Relaxed surfaces of Ba3Zr2Na2Zn2Bi2O7 (I4/mmm)

Miller indices refer to the conventional cell with roughly a = 4.3 Å, c = 37.6 Å. A slab's termination, or an adsorbate's site, needn't be the most stable one. Unless it was free, the lattice is the bulk crystal's, which may come from another functional.

A (001) slab (3 Ba, 2 Bi, 2 Na, 7 O, 2 Zn and 2 Zr atoms), relaxed in r2SCAN with the first 7 atoms held:
18
Lattice="4.2547 0 0 0 4.2547 0 0 0 32.3323" pbc="T T F"
Bi 0 0 12.61
Na 2.127 2.127 13.743
O 2.127 2.127 16.072
Ba 0 0 16.253
Zr 2.127 2.127 18.126
O 2.127 0 18.155
O 0 2.127 18.155
Na 0 0 8.206
Bi 2.127 2.127 9.002
Zn 2.127 0 10.823
Zn 0 2.127 10.823
Ba 0 0 20.247
O 2.127 2.127 20.25
O 2.127 0 22.363
O 0 2.127 22.363
Zr 2.127 2.127 22.388
Ba 0 0 24.26
O 2.127 2.127 24.418

A (110) slab (12 Ba, 8 Bi, 8 Na, 28 O, 8 Zn and 8 Zr atoms), relaxed in r2SCAN:
72
Lattice="6.017 0 0 -3.0085 18.8604 0 0 0 27.834" pbc="T T F"
Zn 1.504 9.43 7.886
O 1.875 2.179 8.464
O 1.133 16.681 8.464
Bi 3.037 7.635 8.896
Bi -0.029 11.225 8.896
Na 0.054 6.328 9.142
Na 2.955 12.533 9.142
O 0 0 9.363
Ba 3.009 0 9.402
Zr 0.266 2.093 9.541
Ba 3.156 4.065 9.537
Ba -0.147 14.795 9.537
Zr 2.743 16.767 9.541
O -0.201 4.079 9.613
O 3.209 14.781 9.613
Zn -1.504 9.43 10.466
Zn 1.504 9.43 10.666
O 4.309 1.967 10.755
O -1.301 16.893 10.755
O 1.303 2.051 11.233
O 1.706 16.809 11.233
O 3.008 4.206 12.3
Na 2.951 6.6 12.304
Bi -0.079 7.724 12.257
Bi 3.087 11.136 12.257
Na 0.057 12.26 12.304
O 0.001 14.655 12.3
Zr 3.096 2.125 12.427
Ba 0.061 4.081 12.435
Ba 2.947 14.779 12.435
Zr -0.087 16.735 12.427
Ba 0 0 12.482
O 3.009 0 12.569
O 4.69 2.194 13.753
O -1.682 16.667 13.753
Zn -1.504 9.43 13.941
Zn 1.504 9.43 13.893
O 1.682 2.194 14.081
O 1.327 16.667 14.081
O 0 0 15.265
Ba 3.009 0 15.352
Zr 0.087 2.125 15.407
Ba 3.07 4.081 15.399
Ba -0.061 14.779 15.399
Zr 2.921 16.735 15.407
O -0.001 4.206 15.534
Na -0.057 6.6 15.53
Na 3.066 12.26 15.53
O 3.009 14.655 15.534
Bi 2.93 7.724 15.577
Bi 0.079 11.136 15.577
O 4.311 2.051 16.601
O -1.303 16.809 16.601
O 1.301 1.967 17.079
O 1.708 16.893 17.079
Zn -1.504 9.43 17.168
Zn 1.504 9.43 17.368
O 2.808 4.079 18.221
O 0.201 14.781 18.221
Zr 3.274 2.093 18.293
Ba 0.147 4.065 18.297
Ba 2.861 14.795 18.297
Zr -0.266 16.767 18.293
Ba 0 0 18.432
O 3.009 0 18.471
Na 3.062 6.328 18.692
Na -0.054 12.533 18.692
Bi 0.029 7.635 18.938
Bi 2.98 11.225 18.938
O 4.884 2.179 19.37
O -1.875 16.681 19.37
Zn -1.504 9.43 19.948

A (103) slab (18 Ba, 12 Bi, 12 Na, 42 O, 12 Zn and 12 Zr atoms), relaxed in r2SCAN with the first 42 atoms held:
108
Lattice="8.5093 0 0 -2.1273 19.9109 0 0 0 28.0327" pbc="T T F"
Na 2.127 8.291 11.93
Na 6.382 8.291 11.93
Ba 0 15.138 12.001
Ba 4.255 15.138 12.001
Na 0 2.074 12.072
Na 4.255 2.074 12.072
O 2.127 10.496 12.676
O 6.382 10.496 12.676
O 2.127 17.124 12.673
O 6.382 17.124 12.673
Zn 2.127 4.841 13.009
Zn 6.382 4.841 13.009
Zr 2.127 12.443 13.335
Zr 6.382 12.443 13.335
O 0 12.47 13.344
O 4.255 12.47 13.344
Ba 0 18.926 13.283
Ba 4.255 18.926 13.283
Bi 0 6.536 13.582
Bi 4.255 6.536 13.582
O 2.127 14.456 14.016
O 6.382 14.456 14.016
Bi 2.127 2.465 14.451
Bi 6.382 2.465 14.451
Ba 0 9.986 14.749
Ba 4.255 9.986 14.749
O 0 16.442 14.688
O 4.255 16.442 14.688
Zr 2.127 16.469 14.698
Zr 6.382 16.469 14.698
Zn 0 4.16 15.024
Zn 4.255 4.16 15.024
O 2.127 11.788 15.359
O 6.382 11.788 15.359
O 2.127 18.416 15.356
O 6.382 18.416 15.356
Na 2.127 6.927 15.96
Na 6.382 6.927 15.96
Ba 0 13.774 16.031
Ba 4.255 13.774 16.031
Na 0 0.71 16.102
Na 4.255 0.71 16.102
Na 2.123 9.857 7.927
Na 6.331 9.827 7.959
Ba 4.255 16.585 8.357
O 2.291 18.667 8.795
O 6.213 18.669 8.796
Ba 2.126 0.007 9.024
O 2.144 11.779 9.03
O 6.361 11.771 9.038
O 4.254 13.952 9.115
Zn 2.107 6.297 9.193
Zn 6.34 6.388 9.196
Bi -0.011 7.894 9.153
Bi 4.191 7.932 9.299
Zr 2.106 13.714 9.465
Zr 6.399 13.71 9.466
O -0.002 13.789 9.475
Ba 6.377 0.337 9.588
O 2.241 15.816 9.902
O 6.267 15.815 9.903
Bi 2.299 3.808 10.194
Bi 6.569 3.92 10.227
Ba -0.001 11.224 10.691
Ba 4.248 11.247 10.712
O 4.254 17.725 10.73
Zr 2.107 17.828 10.652
Zr 6.4 17.828 10.652
O -0.001 17.93 10.724
Zn 4.375 5.432 10.986
Zn 0.169 5.46 10.981
O 2.206 13.278 11.382
O 6.302 13.279 11.383
O 2.268 19.763 11.445
O 6.24 19.764 11.449
O 1.987 9.149 16.588
O 6.524 9.148 16.584
O 6.462 15.633 16.649
O 2.049 15.634 16.651
Zn 2.007 3.569 17.047
Zn 6.213 3.541 17.052
O 4.256 10.982 17.308
O 0.001 11.186 17.302
Ba 0.007 17.665 17.321
Ba 4.256 17.688 17.342
Zr 2.148 11.084 17.381
Zr 6.364 11.084 17.38
Bi -0.187 5.081 17.806
Bi 4.083 5.193 17.838
O 2.014 13.096 18.13
O 6.497 13.097 18.129
Ba 0.005 8.664 18.445
O 4.257 15.122 18.557
Zr 2.149 15.198 18.568
Zr 6.365 15.202 18.567
Bi 2.191 1.069 18.734
Zn 0.042 2.613 18.837
Zn 4.275 2.704 18.839
Bi 6.393 1.107 18.879
O 0.001 14.96 18.918
Ba 4.256 8.994 19.009
O 2.11 17.133 19.002
O 6.403 17.141 18.995
O 1.963 10.245 19.238
O 6.551 10.243 19.236
Ba 0 12.327 19.676
Na 2.132 19.055 20.106
Na 6.433 19.084 20.074

A (101) slab (18 Ba, 12 Bi, 12 Na, 42 O, 12 Zn and 12 Zr atoms), relaxed in r2SCAN:
108
Lattice="8.5093 0 0 -2.1273 18.98 0 0 0 28.4836" pbc="T T F"
Bi 2.132 7.562 8.039
Ba 6.39 3.269 8.101
O 0.193 2.102 8.278
O 4.078 2.094 8.275
Ba 0.003 18.911 8.284
Bi 6.408 7.078 8.439
Ba 2.141 3.828 8.741
Zn -0.048 8.689 8.992
Zn 4.313 8.673 8.98
Na 2.047 12.233 9.217
Na 6.311 12.266 9.214
O -0.004 16.52 9.552
O 2.099 14.357 9.93
O 6.388 14.369 9.929
O -2.03 18.511 9.92
O 2.032 18.505 9.923
Zr 2.13 16.351 9.974
O 4.248 16.425 10.003
Zr 6.363 16.36 9.973
Zr 4.281 1.637 10.249
Zr -0.01 1.643 10.252
O 6.39 1.807 10.274
O 2.136 1.528 10.391
O 0.214 3.674 10.713
O 4.069 3.672 10.703
Na -0.004 5.968 10.696
Na 4.367 5.954 10.699
Zn 2.062 8.759 10.678
Zn 6.321 8.693 10.83
Bi -0.13 10.6 10.977
Bi 4.165 10.576 10.991
Ba -0.018 14.212 11.69
Ba 4.241 14.207 11.681
O 1.99 16.332 11.925
O 6.508 16.339 11.925
Ba 0.001 18.311 12.203
Ba 4.254 18.283 12.159
O -0.051 1.314 12.397
O 4.32 1.316 12.396
Ba 2.139 3.286 12.592
Ba 6.393 3.3 12.573
Bi 2.252 6.94 12.906
Bi 6.492 6.916 13.047
Zn 0.1 8.666 13.092
Zn 4.351 8.684 13.172
Na 2.083 11.509 13.413
Na 6.289 11.512 13.418
O 2.111 13.872 13.695
O 6.366 13.876 13.695
O 4.247 15.957 13.945
O -0.007 15.918 14.016
Zr 2.104 15.905 14.037
Zr 6.391 15.907 14.037
O 2.127 18.026 14.242
O 6.382 18.026 14.242
Zr -0.009 1.166 14.446
Zr 4.278 1.167 14.447
O 2.135 1.115 14.539
O 6.389 1.154 14.468
O 0.016 3.197 14.788
O 4.271 3.201 14.788
Na 0.093 5.56 15.066
Na 4.299 5.563 15.07
Zn 2.031 8.389 15.312
Zn 6.282 8.406 15.392
Bi -0.11 10.156 15.437
Bi 4.13 10.133 15.577
Ba -0.011 13.773 15.911
Ba 4.243 13.787 15.892
O 2.062 15.756 16.087
O 6.433 15.758 16.087
Ba 4.254 17.741 16.28
Ba 0.001 17.77 16.325
O 4.392 0.74 16.558
O 8.383 0.734 16.559
Ba 2.141 2.866 16.802
Ba 6.4 2.86 16.794
Bi 2.217 6.497 17.493
Bi 6.512 6.473 17.506
Zn 0.061 8.379 17.654
Zn 4.32 8.313 17.805
Na 2.015 11.119 17.785
Na 6.386 11.104 17.788
O 2.313 13.401 17.78
O 6.168 13.399 17.77
O 4.246 15.545 18.092
O -0.008 15.265 18.209
Zr 2.101 15.436 18.234
Zr 6.392 15.43 18.231
O 2.134 0.647 18.48
Zr 0.019 0.712 18.51
Zr 4.252 0.722 18.51
O -0.006 2.703 18.555
O 4.283 2.715 18.554
O 2.223 17.547 18.561
O 6.284 17.541 18.563
O 6.386 0.552 18.931
Na 0.071 4.807 19.269
Na 4.335 4.839 19.266
Zn 2.069 8.4 19.504
Zn 6.43 8.384 19.492
Ba 4.241 13.245 19.742
Bi -0.026 9.994 20.045
O 2.304 14.978 20.208
O 6.189 14.971 20.206
Ba 4.251 17.141 20.199
Bi 4.25 9.511 20.445
Ba -0.008 13.804 20.383
